Relaxed structures from a DFT study of these cases:
- MoCl5 adsorbed on a full inhibitor layer of hexafluoroacetylacetone (enol) (bound by Hhfac → C5HO2F6* + ½ H2; 2.6 per nm²) on bare Mo(110)
- the reaction MoCl5 → MoCl4* + Cl* at a full inhibitor layer of hexafluoroacetylacetone (enol) (bound by Hhfac → C5HO2F6* + ½ H2; 2.6 per nm²) on bare Mo(110)
- the reaction MoCl5 → MoCl4* + Cl* at a full inhibitor layer of hexafluoroacetylacetone (enol) (bound by Hhfac → C5HO2F6* + ½ H2; 2.6 per nm²), less one molecule per cell, on bare Mo(110)

They can include metastable forms and reference structures, such as a clean host or a free molecule. Learned potentials proposed many of the starting structures, and made any amorphous part.

A slab (C20Cl5F24H4Mo89O8, net moment 1.3 μB), relaxed in r2SCAN+rVV10 with the first 44 atoms held:
150
Lattice="12.9631 0 0 -6.1003 11.8623 0 0 0 27.5" pbc="T T F"
Mo 6.482 0 6
Mo 9.15 0.539 6
Mo 11.819 1.078 6
Mo 1.525 1.618 6
Mo 4.194 2.157 6
Mo 6.863 2.696 6
Mo 9.532 3.235 6
Mo -0.762 3.774 6
Mo 1.906 4.314 6
Mo 4.575 4.853 6
Mo 7.244 5.392 6
Mo -3.05 5.931 6
Mo -0.381 6.47 6
Mo 2.288 7.01 6
Mo 4.957 7.549 6
Mo 7.625 8.088 6
Mo -2.669 8.627 6
Mo 0 9.166 6
Mo 2.669 9.706 6
Mo 5.338 10.245 6
Mo -4.957 10.784 6
Mo -2.288 11.323 6
Mo 0 0 8.223
Mo 2.669 0.539 8.223
Mo 5.338 1.078 8.223
Mo 8.007 1.618 8.223
Mo 10.676 2.157 8.223
Mo 0.381 2.696 8.223
Mo 3.05 3.235 8.223
Mo 5.719 3.774 8.223
Mo 8.388 4.314 8.223
Mo -1.906 4.853 8.223
Mo 0.763 5.392 8.223
Mo 3.431 5.931 8.223
Mo 6.1 6.47 8.223
Mo 8.769 7.01 8.223
Mo -1.525 7.549 8.223
Mo 1.144 8.088 8.223
Mo 3.813 8.627 8.223
Mo 6.482 9.166 8.223
Mo -3.813 9.706 8.223
Mo -1.144 10.245 8.223
Mo 1.525 10.784 8.223
Mo 4.194 11.323 8.223
Mo 9.149 0.533 10.396
Mo 1.508 1.611 10.448
Mo 9.894 5.929 10.447
Mo -2.681 8.625 10.402
Mo -0.016 9.171 10.436
Mo 2.648 9.721 10.42
Mo 0.393 11.853 10.416
Mo 11.8 1.061 10.462
Mo 4.17 2.13 10.465
Mo 6.852 2.704 10.496
Mo 9.553 3.218 10.455
Mo -0.757 3.778 10.498
Mo 1.919 4.301 10.451
Mo 4.569 4.879 10.457
Mo 7.244 5.364 10.482
Mo -0.372 6.461 10.506
Mo 2.301 7.027 10.452
Mo 4.988 7.565 10.483
Mo 7.631 8.075 10.454
Mo 5.334 10.229 10.502
Mo -4.956 10.793 10.477
Mo -2.276 11.325 10.469
Mo 8.812 7.065 12.525
Mo -1.097 10.269 12.53
Mo 1.511 10.766 12.51
Mo 0.014 0.011 12.601
Mo 7.983 1.62 12.612
Mo 10.646 2.105 12.575
Mo 0.231 2.68 12.624
Mo 3.052 3.216 12.557
Mo 5.616 3.781 12.593
Mo 0.904 5.408 12.639
Mo 3.436 5.914 12.604
Mo -1.482 7.528 12.612
Mo 3.728 8.617 12.628
Mo -3.776 9.695 12.612
Mo 2.628 0.56 12.727
Mo 5.413 1.046 12.697
Mo 6.119 6.496 12.696
Mo 1.167 8.055 12.714
Mo 6.62 9.114 12.715
Mo 4.156 11.271 12.687
Mo 8.492 4.268 12.801
Mo -2.028 4.875 12.784
O 6.613 4.854 14.05
O -0.042 4.272 14.09
O 6.52 10.611 14.239
O 2.693 1.965 14.336
O 5.372 2.413 14.266
O 1.003 6.779 14.33
O 5.989 7.952 14.343
O -3.637 11 14.35
C 6.618 1.87 14.54
C 7.777 2.809 14.629
C -1.365 6.256 14.63
C -0.278 7.263 14.56
C 4.663 8.308 14.61
C 5.194 10.862 14.627
C 4.297 9.715 14.727
C 7.648 4.266 14.789
C -1.155 4.804 14.751
F 3.909 6.083 14.971
H -2.2 6.576 15.25
H 8.569 2.426 15.268
H 3.417 9.891 15.343
F 5.384 0.111 15.516
F 0.728 9.186 15.497
C 2.615 1.789 15.622
C 4.068 7.35 15.602
C -3.8 11.201 15.616
C 6.481 0.899 15.698
F 12.212 0.886 15.701
C -0.252 8.274 15.689
F -4.091 8.86 15.718
F 7.537 0.089 15.81
F 10.052 0.574 15.844
F 2.259 4.106 15.818
F -1.414 8.953 15.751
C 5.143 11.812 15.803
F 10.68 3.071 15.928
F 8.321 6.168 16.028
F 2.875 7.692 16.041
C -1.432 4.107 16.067
C 7.779 4.933 16.134
C 2.395 0.575 16.248
C 2.797 3.053 16.453
C -4.129 9.975 16.463
F 4.097 3.323 16.64
F -0.304 3.604 16.588
F 4.858 7.113 16.635
F 6.566 5.085 16.686
F 6.315 1.539 16.858
F -0.044 7.702 16.874
F 8.518 4.216 16.975
F -1.954 4.949 16.959
F 7.61 10.074 16.989
F 5.307 11.21 16.982
H 2.293 0.585 17.325
F -3.269 9.843 17.477
F 2.224 2.936 17.649
Cl 2.688 9.877 18.268
Cl -0.392 10.69 18.521
Cl 8.916 1.183 18.81
Mo 1.477 11.403 19.578
Cl 6.293 1.141 20.654
Cl 2.034 10.374 21.462

A slab (C20Cl5F24H4Mo89O8, net moment 1.3 μB), relaxed in r2SCAN+rVV10 with the first 44 atoms held:
150
Lattice="12.9631 0 0 -6.1003 11.8623 0 0 0 27.5" pbc="T T F"
Mo 6.482 0 6
Mo 9.15 0.539 6
Mo 11.819 1.078 6
Mo 1.525 1.618 6
Mo 4.194 2.157 6
Mo 6.863 2.696 6
Mo 9.532 3.235 6
Mo -0.762 3.774 6
Mo 1.906 4.314 6
Mo 4.575 4.853 6
Mo 7.244 5.392 6
Mo -3.05 5.931 6
Mo -0.381 6.47 6
Mo 2.288 7.01 6
Mo 4.957 7.549 6
Mo 7.625 8.088 6
Mo -2.669 8.627 6
Mo 0 9.166 6
Mo 2.669 9.706 6
Mo 5.338 10.245 6
Mo -4.957 10.784 6
Mo -2.288 11.323 6
Mo 0 0 8.223
Mo 2.669 0.539 8.223
Mo 5.338 1.078 8.223
Mo 8.007 1.618 8.223
Mo 10.676 2.157 8.223
Mo 0.381 2.696 8.223
Mo 3.05 3.235 8.223
Mo 5.719 3.774 8.223
Mo 8.388 4.314 8.223
Mo -1.906 4.853 8.223
Mo 0.763 5.392 8.223
Mo 3.431 5.931 8.223
Mo 6.1 6.47 8.223
Mo 8.769 7.01 8.223
Mo -1.525 7.549 8.223
Mo 1.144 8.088 8.223
Mo 3.813 8.627 8.223
Mo 6.482 9.166 8.223
Mo -3.813 9.706 8.223
Mo -1.144 10.245 8.223
Mo 1.525 10.784 8.223
Mo 4.194 11.323 8.223
Mo 9.148 0.534 10.395
Mo 1.507 1.61 10.45
Mo 9.894 5.929 10.448
Mo -2.681 8.625 10.403
Mo -0.015 9.17 10.436
Mo 2.647 9.721 10.419
Mo 0.392 11.853 10.416
Mo 11.799 1.062 10.46
Mo 4.17 2.13 10.465
Mo 6.852 2.703 10.496
Mo 9.553 3.219 10.455
Mo -0.757 3.777 10.497
Mo 1.919 4.302 10.451
Mo 4.569 4.878 10.457
Mo 7.244 5.364 10.482
Mo -0.372 6.46 10.506
Mo 2.301 7.027 10.452
Mo 4.988 7.565 10.484
Mo 7.632 8.075 10.454
Mo 5.334 10.23 10.502
Mo -4.955 10.794 10.478
Mo -2.276 11.324 10.468
Mo 8.813 7.062 12.526
Mo -1.097 10.268 12.53
Mo 1.509 10.766 12.51
Mo 0.009 0.011 12.605
Mo 7.982 1.619 12.611
Mo 10.646 2.104 12.572
Mo 0.231 2.679 12.623
Mo 3.052 3.216 12.557
Mo 5.617 3.779 12.594
Mo 0.903 5.41 12.64
Mo 3.437 5.914 12.606
Mo -1.482 7.529 12.611
Mo 3.727 8.617 12.629
Mo -3.775 9.695 12.611
Mo 2.633 0.559 12.728
Mo 5.409 1.048 12.696
Mo 6.12 6.495 12.694
Mo 1.172 8.055 12.712
Mo 6.622 9.112 12.713
Mo 4.159 11.272 12.682
Mo 8.492 4.267 12.801
Mo -2.025 4.874 12.784
O 6.614 4.853 14.049
O -0.057 4.276 14.083
O 6.537 10.607 14.246
O 2.697 1.965 14.336
O 5.375 2.411 14.268
O 0.999 6.782 14.331
O 5.992 7.949 14.341
O -3.63 10.999 14.351
C 6.621 1.869 14.54
C 7.778 2.809 14.631
C -1.37 6.263 14.632
C -0.281 7.267 14.561
C 4.667 8.31 14.605
C 5.21 10.862 14.621
C 4.305 9.719 14.719
C 7.649 4.265 14.788
C -1.163 4.811 14.755
F 3.904 6.089 14.975
H 8.571 2.427 15.27
H -2.205 6.585 15.251
H 3.427 9.9 15.335
F 5.39 0.106 15.512
F 0.73 9.188 15.498
C 2.618 1.789 15.622
C 4.068 7.357 15.602
C -3.798 11.201 15.617
C 6.483 0.897 15.698
F 12.22 0.891 15.696
C -0.254 8.28 15.688
F -4.094 8.86 15.72
F -1.413 8.964 15.747
F 7.542 0.092 15.814
F 10.06 0.577 15.823
F 2.256 4.105 15.818
C 5.151 11.816 15.793
F 10.682 3.074 15.935
F 8.33 6.169 16.021
F 2.877 7.706 16.04
C -1.434 4.113 16.071
C 7.783 4.937 16.132
C 2.396 0.575 16.248
C 2.798 3.054 16.453
C -4.127 9.976 16.465
F 4.097 3.327 16.638
F -0.302 3.615 16.589
F 4.858 7.12 16.635
F 6.57 5.096 16.683
F 6.31 1.538 16.857
F -0.051 7.708 16.875
F 8.518 4.22 16.975
F -1.956 4.955 16.964
F 7.614 10.079 16.994
F 5.306 11.218 16.975
H 2.291 0.586 17.325
F -3.264 9.843 17.476
F 2.227 2.936 17.65
Cl 2.703 9.882 18.308
Cl -0.379 10.689 18.524
Cl 8.932 1.199 18.78
Mo 1.482 11.438 19.572
Cl 6.283 1.204 20.587
Cl 2.016 10.459 21.489

A slab (C20F24H4Mo88O8), relaxed in r2SCAN+rVV10 with the first 44 atoms held:
144
Lattice="12.9631 0 0 -6.1003 11.8623 0 0 0 25" pbc="T T F"
Mo 6.482 0 6
Mo 9.15 0.539 6
Mo 11.819 1.078 6
Mo 1.525 1.618 6
Mo 4.194 2.157 6
Mo 6.863 2.696 6
Mo 9.532 3.235 6
Mo -0.762 3.774 6
Mo 1.906 4.314 6
Mo 4.575 4.853 6
Mo 7.244 5.392 6
Mo -3.05 5.931 6
Mo -0.381 6.47 6
Mo 2.288 7.01 6
Mo 4.957 7.549 6
Mo 7.625 8.088 6
Mo -2.669 8.627 6
Mo 0 9.166 6
Mo 2.669 9.706 6
Mo 5.338 10.245 6
Mo -4.957 10.784 6
Mo -2.288 11.323 6
Mo 0 0 8.223
Mo 2.669 0.539 8.223
Mo 5.338 1.078 8.223
Mo 8.007 1.618 8.223
Mo 10.676 2.157 8.223
Mo 0.381 2.696 8.223
Mo 3.05 3.235 8.223
Mo 5.719 3.774 8.223
Mo 8.388 4.314 8.223
Mo -1.906 4.853 8.223
Mo 0.763 5.392 8.223
Mo 3.431 5.931 8.223
Mo 6.1 6.47 8.223
Mo 8.769 7.01 8.223
Mo -1.525 7.549 8.223
Mo 1.144 8.088 8.223
Mo 3.813 8.627 8.223
Mo 6.482 9.166 8.223
Mo -3.813 9.706 8.223
Mo -1.144 10.245 8.223
Mo 1.525 10.784 8.223
Mo 4.194 11.323 8.223
Mo 9.147 0.541 10.399
Mo 9.565 3.206 10.427
Mo 1.917 4.309 10.428
Mo 4.579 4.884 10.442
Mo 9.891 5.944 10.438
Mo 2.294 7.034 10.444
Mo -2.691 8.612 10.422
Mo -0.025 9.168 10.446
Mo 2.635 9.738 10.421
Mo -2.295 11.304 10.443
Mo 6.495 0.019 10.454
Mo 11.806 1.054 10.46
Mo 1.514 1.609 10.453
Mo 4.187 2.139 10.454
Mo 6.867 2.717 10.496
Mo -0.75 3.777 10.489
Mo 7.244 5.371 10.489
Mo -0.384 6.463 10.508
Mo 4.978 7.573 10.48
Mo 7.629 8.075 10.466
Mo 5.335 10.229 10.501
Mo -4.958 10.79 10.481
Mo 3.079 3.226 12.541
Mo -1.104 10.262 12.546
Mo 0.022 0.017 12.605
Mo 5.29 1.02 12.558
Mo 10.651 2.114 12.578
Mo 0.253 2.681 12.611
Mo 0.927 5.395 12.627
Mo 3.439 5.909 12.583
Mo 8.806 7.046 12.614
Mo 3.698 8.63 12.614
Mo -3.782 9.709 12.613
Mo 1.487 10.781 12.551
Mo 2.666 0.551 12.739
Mo 8.053 1.661 12.691
Mo 5.584 3.789 12.68
Mo 8.529 4.311 12.676
Mo 6.123 6.469 12.678
Mo -1.503 7.492 12.653
Mo 1.184 8.07 12.694
Mo 6.601 9.125 12.71
Mo 4.142 11.296 12.685
Mo -2.008 4.824 12.754
O 0.215 4.199 14.135
O 5.744 2.247 14.156
O 6.47 10.622 14.242
O 2.872 2.016 14.324
O 6.232 4.945 14.267
O 0.994 6.793 14.301
O 5.92 7.958 14.308
O -3.695 11.051 14.4
C 7.037 2.004 14.642
C 7.535 4.586 14.622
C -1.315 6.066 14.614
C -0.322 7.168 14.566
C 4.603 8.315 14.592
C 5.144 10.872 14.628
C 7.895 3.177 14.744
C -0.99 4.622 14.71
C 4.239 9.724 14.678
F 3.746 6.132 14.959
F 8.425 6.763 15.014
H 8.787 3.017 15.335
H -2.153 6.307 15.259
H 3.345 9.904 15.268
F 1.414 11.646 15.46
C 2.817 1.878 15.611
C 8.055 5.557 15.638
C 3.991 7.37 15.584
F 0.464 9.146 15.61
C -3.767 11.317 15.661
C 7.01 1.008 15.798
C -0.359 8.087 15.765
F 10.042 0.569 15.924
F 12.214 0.736 15.903
F 2.387 4.169 15.937
F -4.255 9.027 15.942
C 5.09 11.733 15.867
F -1.599 8.571 15.96
F 10.753 3.067 16.088
C -1.182 3.94 16.068
F 2.83 7.783 16.07
F 5.754 0.773 16.212
C 2.54 0.692 16.259
F 4.394 3.48 16.335
F 9.144 5.142 16.275
C 3.095 3.14 16.413
F -0.089 3.242 16.405
F 7.152 5.906 16.543
F 4.792 7.08 16.602
C -4.124 10.175 16.6
F 7.716 1.426 16.853
F 0.015 7.466 16.893
F 5.14 11.01 17.003
F -1.4 4.823 17.053
F -5.279 10.428 17.231
H 2.475 0.722 17.337
F -3.187 10.026 17.55
F 2.79 2.979 17.703

A slab (C20F24H4Mo88O8), relaxed in r2SCAN+rVV10 with the first 44 atoms held:
144
Lattice="12.9631 0 0 -6.1003 11.8623 0 0 0 25" pbc="T T F"
Mo 6.482 0 6
Mo 9.15 0.539 6
Mo 11.819 1.078 6
Mo 1.525 1.618 6
Mo 4.194 2.157 6
Mo 6.863 2.696 6
Mo 9.532 3.235 6
Mo -0.762 3.774 6
Mo 1.906 4.314 6
Mo 4.575 4.853 6
Mo 7.244 5.392 6
Mo -3.05 5.931 6
Mo -0.381 6.47 6
Mo 2.288 7.01 6
Mo 4.957 7.549 6
Mo 7.625 8.088 6
Mo -2.669 8.627 6
Mo 0 9.166 6
Mo 2.669 9.706 6
Mo 5.338 10.245 6
Mo -4.957 10.784 6
Mo -2.288 11.323 6
Mo 0 0 8.223
Mo 2.669 0.539 8.223
Mo 5.338 1.078 8.223
Mo 8.007 1.618 8.223
Mo 10.676 2.157 8.223
Mo 0.381 2.696 8.223
Mo 3.05 3.235 8.223
Mo 5.719 3.774 8.223
Mo 8.388 4.314 8.223
Mo -1.906 4.853 8.223
Mo 0.763 5.392 8.223
Mo 3.431 5.931 8.223
Mo 6.1 6.47 8.223
Mo 8.769 7.01 8.223
Mo -1.525 7.549 8.223
Mo 1.144 8.088 8.223
Mo 3.813 8.627 8.223
Mo 6.482 9.166 8.223
Mo -3.813 9.706 8.223
Mo -1.144 10.245 8.223
Mo 1.525 10.784 8.223
Mo 4.194 11.323 8.223
Mo 9.152 0.534 10.397
Mo 1.919 4.3 10.449
Mo 9.893 5.933 10.442
Mo -2.681 8.624 10.402
Mo -0.018 9.169 10.436
Mo 2.646 9.721 10.416
Mo 0.395 11.852 10.415
Mo 11.801 1.06 10.464
Mo 1.509 1.611 10.453
Mo 4.173 2.129 10.464
Mo 6.852 2.704 10.497
Mo 9.554 3.217 10.453
Mo -0.758 3.78 10.502
Mo 4.571 4.879 10.456
Mo 7.243 5.364 10.481
Mo -0.375 6.461 10.506
Mo 2.3 7.026 10.45
Mo 4.99 7.567 10.482
Mo 7.631 8.077 10.453
Mo 5.335 10.229 10.501
Mo -4.955 10.793 10.478
Mo -2.277 11.324 10.47
Mo 8.811 7.07 12.52
Mo -1.097 10.27 12.53
Mo 1.506 10.765 12.509
Mo 0.018 0.008 12.604
Mo 7.986 1.621 12.609
Mo 10.655 2.114 12.585
Mo 0.229 2.683 12.627
Mo 3.061 3.214 12.554
Mo 5.615 3.777 12.6
Mo 0.915 5.398 12.64
Mo 3.437 5.916 12.596
Mo -1.48 7.522 12.625
Mo 3.723 8.615 12.622
Mo -3.776 9.692 12.616
Mo 2.634 0.558 12.728
Mo 5.414 1.044 12.697
Mo 6.119 6.496 12.696
Mo 1.168 8.055 12.71
Mo 6.615 9.119 12.718
Mo 4.153 11.278 12.686
Mo 8.493 4.27 12.797
Mo -2.042 4.865 12.774
O 0.077 4.241 14.129
O 6.608 4.854 14.058
O 6.493 10.618 14.245
O 2.695 1.98 14.332
O 5.382 2.393 14.282
O 1.018 6.781 14.328
O 5.982 7.953 14.343
O -3.662 10.997 14.353
C 6.631 1.857 14.547
C 7.785 2.807 14.621
C -1.338 6.192 14.615
C -0.277 7.23 14.562
C 4.651 8.298 14.598
C 5.166 10.865 14.633
C -1.09 4.739 14.718
C 4.268 9.708 14.68
C 7.652 4.265 14.784
F 3.876 6.097 15.022
H -2.179 6.482 15.241
H 8.587 2.431 15.251
H 3.376 9.876 15.277
F 5.393 0.153 15.634
C 2.609 1.801 15.618
C 4.071 7.359 15.616
F 0.671 9.154 15.57
C -3.826 11.212 15.617
F 7.556 0.013 15.726
C 6.534 0.881 15.711
C -0.277 8.202 15.722
F -1.458 8.835 15.827
F -4.141 8.876 15.764
F 10.042 0.534 15.935
F 12.212 0.753 15.904
F 10.713 3.008 15.873
F 2.319 4.126 15.859
C 5.106 11.726 15.874
C -1.39 4.037 16.027
F 8.318 6.166 16.031
C 7.792 4.925 16.13
F 2.895 7.736 16.095
C 2.372 0.589 16.238
C 2.823 3.046 16.465
C -4.149 10.003 16.484
F -0.274 3.517 16.562
F 4.888 7.134 16.638
F 4.133 3.272 16.665
F 6.585 5.059 16.705
F 6.518 1.506 16.896
F -1.916 4.872 16.928
F -0.037 7.595 16.892
F 8.551 4.21 16.958
F 7.606 10.126 17.047
F 5.177 11.009 17.012
H 2.256 0.603 17.313
F -3.264 9.88 17.485
F 2.248 2.924 17.665

A slab (C20F24H4Mo88O8), relaxed in r2SCAN+rVV10 with the first 44 atoms held:
144
Lattice="12.9631 0 0 -6.1003 11.8623 0 0 0 25" pbc="T T F"
Mo 6.482 0 6
Mo 9.15 0.539 6
Mo 11.819 1.078 6
Mo 1.525 1.618 6
Mo 4.194 2.157 6
Mo 6.863 2.696 6
Mo 9.532 3.235 6
Mo -0.762 3.774 6
Mo 1.906 4.314 6
Mo 4.575 4.853 6
Mo 7.244 5.392 6
Mo -3.05 5.931 6
Mo -0.381 6.47 6
Mo 2.288 7.01 6
Mo 4.957 7.549 6
Mo 7.625 8.088 6
Mo -2.669 8.627 6
Mo 0 9.166 6
Mo 2.669 9.706 6
Mo 5.338 10.245 6
Mo -4.957 10.784 6
Mo -2.288 11.323 6
Mo 0 0 8.223
Mo 2.669 0.539 8.223
Mo 5.338 1.078 8.223
Mo 8.007 1.618 8.223
Mo 10.676 2.157 8.223
Mo 0.381 2.696 8.223
Mo 3.05 3.235 8.223
Mo 5.719 3.774 8.223
Mo 8.388 4.314 8.223
Mo -1.906 4.853 8.223
Mo 0.763 5.392 8.223
Mo 3.431 5.931 8.223
Mo 6.1 6.47 8.223
Mo 8.769 7.01 8.223
Mo -1.525 7.549 8.223
Mo 1.144 8.088 8.223
Mo 3.813 8.627 8.223
Mo 6.482 9.166 8.223
Mo -3.813 9.706 8.223
Mo -1.144 10.245 8.223
Mo 1.525 10.784 8.223
Mo 4.194 11.323 8.223
Mo 9.165 0.541 10.418
Mo 1.518 1.61 10.431
Mo 9.567 3.194 10.428
Mo 1.91 4.305 10.416
Mo 4.572 4.883 10.441
Mo 9.888 5.944 10.441
Mo 2.284 7.019 10.432
Mo -2.682 8.615 10.435
Mo 2.651 9.739 10.393
Mo 0.397 11.854 10.421
Mo 11.803 1.044 10.471
Mo 4.183 2.123 10.467
Mo 6.859 2.696 10.499
Mo -0.762 3.768 10.481
Mo 7.245 5.365 10.474
Mo -0.395 6.453 10.503
Mo 4.981 7.566 10.488
Mo 7.631 8.078 10.462
Mo -0.036 9.145 10.465
Mo 5.336 10.227 10.507
Mo -4.948 10.79 10.482
Mo -2.276 11.321 10.484
Mo 3.042 3.239 12.522
Mo 1.495 10.777 12.511
Mo 0.044 0.033 12.582
Mo 10.658 2.111 12.644
Mo 0.265 2.69 12.575
Mo 5.555 3.815 12.619
Mo 3.393 5.905 12.589
Mo 8.805 7.042 12.595
Mo 1.193 8.124 12.608
Mo 3.661 8.624 12.604
Mo -3.778 9.703 12.636
Mo -1.098 10.266 12.569
Mo 5.416 1.043 12.696
Mo 7.997 1.642 12.652
Mo 8.466 4.285 12.693
Mo -2.067 4.791 12.696
Mo 0.922 5.403 12.659
Mo 6.131 6.484 12.669
Mo 6.605 9.116 12.725
Mo 4.124 11.293 12.736
Mo 2.613 0.574 12.753
Mo -1.58 7.471 12.767
O 0.271 4.15 14.147
O 0.595 6.869 14.15
O 6.141 4.962 14.228
O 6.318 10.628 14.15
O 2.712 2.083 14.321
O 5.357 2.393 14.258
O 5.846 7.949 14.295
O -3.693 11.083 14.412
C 6.66 2.004 14.549
C 7.696 3.082 14.602
C -1.011 4.407 14.629
C 7.413 4.537 14.608
C 4.52 8.275 14.575
C 4.128 9.681 14.639
C -1.473 5.779 14.747
C -0.686 7.017 14.716
C 5.032 10.84 14.704
F 3.719 6.073 14.939
F 10.808 2.377 15.212
H 3.228 9.838 15.229
H 8.525 2.825 15.257
F 8.249 6.638 15.308
H -2.355 5.866 15.367
C 2.694 1.946 15.611
C 3.901 7.331 15.555
F 5.634 0.187 15.668
C -1.324 3.387 15.705
C -3.74 11.356 15.672
C 6.64 1.088 15.76
C 7.863 5.394 15.758
F 7.783 0.404 15.887
F -0.147 9.006 15.899
F 2.167 4.225 15.994
C -0.608 7.745 16.027
F 2.697 7.713 15.963
F -4.138 9.055 15.979
F -0.212 2.775 16.112
C 5.183 11.351 16.117
F 12.324 0.322 16.237
C 2.501 0.745 16.26
C 2.908 3.209 16.445
F 4.189 3.601 16.413
F 8.909 4.886 16.409
F 10.186 0.108 16.564
F 6.894 5.607 16.646
F 4.652 7.082 16.618
F -1.816 7.795 16.601
C -3.9 10.191 16.632
F -1.927 3.865 16.781
F 6.446 1.768 16.901
F 0.217 7.118 16.89
F 5.414 10.321 16.968
H 2.46 0.768 17.339
F -2.781 10.055 17.363
F -4.902 10.4 17.493
F 2.58 2.995 17.725

A slab (C20Cl5F24H4Mo89O8, net moment 0.7 μB), relaxed in r2SCAN+rVV10 with the first 44 atoms held:
150
Lattice="12.9631 0 0 -6.1003 11.8623 0 0 0 27.5" pbc="T T F"
Mo 6.482 0 6
Mo 9.15 0.539 6
Mo 11.819 1.078 6
Mo 1.525 1.618 6
Mo 4.194 2.157 6
Mo 6.863 2.696 6
Mo 9.532 3.235 6
Mo -0.762 3.774 6
Mo 1.906 4.314 6
Mo 4.575 4.853 6
Mo 7.244 5.392 6
Mo -3.05 5.931 6
Mo -0.381 6.47 6
Mo 2.288 7.01 6
Mo 4.957 7.549 6
Mo 7.625 8.088 6
Mo -2.669 8.627 6
Mo 0 9.166 6
Mo 2.669 9.706 6
Mo 5.338 10.245 6
Mo -4.957 10.784 6
Mo -2.288 11.323 6
Mo 0 0 8.223
Mo 2.669 0.539 8.223
Mo 5.338 1.078 8.223
Mo 8.007 1.618 8.223
Mo 10.676 2.157 8.223
Mo 0.381 2.696 8.223
Mo 3.05 3.235 8.223
Mo 5.719 3.774 8.223
Mo 8.388 4.314 8.223
Mo -1.906 4.853 8.223
Mo 0.763 5.392 8.223
Mo 3.431 5.931 8.223
Mo 6.1 6.47 8.223
Mo 8.769 7.01 8.223
Mo -1.525 7.549 8.223
Mo 1.144 8.088 8.223
Mo 3.813 8.627 8.223
Mo 6.482 9.166 8.223
Mo -3.813 9.706 8.223
Mo -1.144 10.245 8.223
Mo 1.525 10.784 8.223
Mo 4.194 11.323 8.223
Mo 9.155 0.555 10.426
Mo 11.815 1.068 10.411
Mo 9.548 3.196 10.409
Mo -0.749 3.765 10.443
Mo 1.92 4.288 10.401
Mo 4.588 4.878 10.432
Mo -3.066 5.976 10.421
Mo 2.282 6.996 10.438
Mo 4.998 7.573 10.431
Mo 2.655 9.683 10.406
Mo 5.349 10.241 10.437
Mo 6.465 0.027 10.483
Mo 1.526 1.596 10.456
Mo 4.197 2.146 10.484
Mo 6.863 2.714 10.534
Mo 7.257 5.387 10.457
Mo -0.354 6.455 10.487
Mo 7.618 8.095 10.488
Mo -2.677 8.646 10.483
Mo -0.028 9.141 10.509
Mo -4.989 10.794 10.461
Mo -2.314 11.305 10.533
Mo 0.308 2.67 12.528
Mo 3.443 5.888 12.496
Mo 3.778 8.683 12.457
Mo 1.512 10.781 12.518
Mo 4.196 11.397 12.511
Mo 12.872 0.011 12.585
Mo 10.691 2.165 12.571
Mo 3.103 3.243 12.561
Mo 8.495 4.328 12.612
Mo -1.994 4.783 12.62
Mo 0.904 5.34 12.632
Mo 8.787 7.046 12.565
Mo 5.336 1.079 12.711
Mo 5.607 3.826 12.702
Mo 6.105 6.539 12.697
Mo -4.061 9.826 12.677
Mo -1.106 10.188 12.724
Mo 2.574 0.621 12.751
Mo -1.399 7.304 12.791
Mo 1.221 8.041 12.816
Mo 8.034 1.712 12.905
Mo 6.38 9.196 12.898
O 0.361 3.975 14.144
O 5.694 2.502 14.295
O 6.269 5.086 14.255
O 0.863 6.574 14.348
Cl -2.546 8.826 14.272
O 2.78 2.104 14.357
O 5.711 7.747 14.431
O -4.081 11.234 14.429
C -0.962 4.205 14.527
Cl 2.726 11.719 14.492
C 7.974 3.412 14.618
C 7.606 4.831 14.552
C -1.363 5.599 14.658
C -0.458 6.745 14.748
Cl 2.76 8.556 14.706
O 6.19 10.478 14.669
C 6.987 2.323 14.809
Cl -1.024 11.531 14.839
Mo 0.917 10.078 14.867
F 8.713 6.894 15.012
F 11.113 2.064 15.09
H 8.843 3.249 15.246
F 3.896 5.96 15.194
H -2.241 5.713 15.269
C 2.631 1.982 15.639
C -1.305 3.228 15.627
C 8.135 5.767 15.61
C 5.247 7.839 15.642
C -3.949 11.433 15.708
C 5.722 10.229 15.857
F 2.189 4.281 16.033
C -0.515 7.374 16.115
F -0.428 8.78 16.051
C 4.424 6.674 16.227
F -4.64 9.192 16.159
C 2.391 0.794 16.298
C 6.968 2.08 16.325
F -0.21 2.869 16.294
F 9.083 5.245 16.372
F 7.232 6.283 16.423
C 5.286 9.016 16.359
C 2.862 3.221 16.483
F 4.166 3.521 16.475
F 10.774 3.645 16.519
F 12.633 0.443 16.62
F 10.499 0.14 16.748
C -4.008 10.253 16.673
F 6.01 1.276 16.781
F 8.155 1.625 16.753
F -1.657 7.174 16.767
C 5.588 11.389 16.84
F 0.491 7.002 16.893
F 6.771 3.271 16.958
F 5.067 5.826 17.015
F 3.411 7.137 16.971
F -2.768 9.866 17.025
Cl 1.571 10.428 17.15
H 2.375 0.828 17.376
H 4.864 9.013 17.353
F 2.497 3.021 17.757
F -4.634 10.586 17.809
F 5.701 10.973 18.108
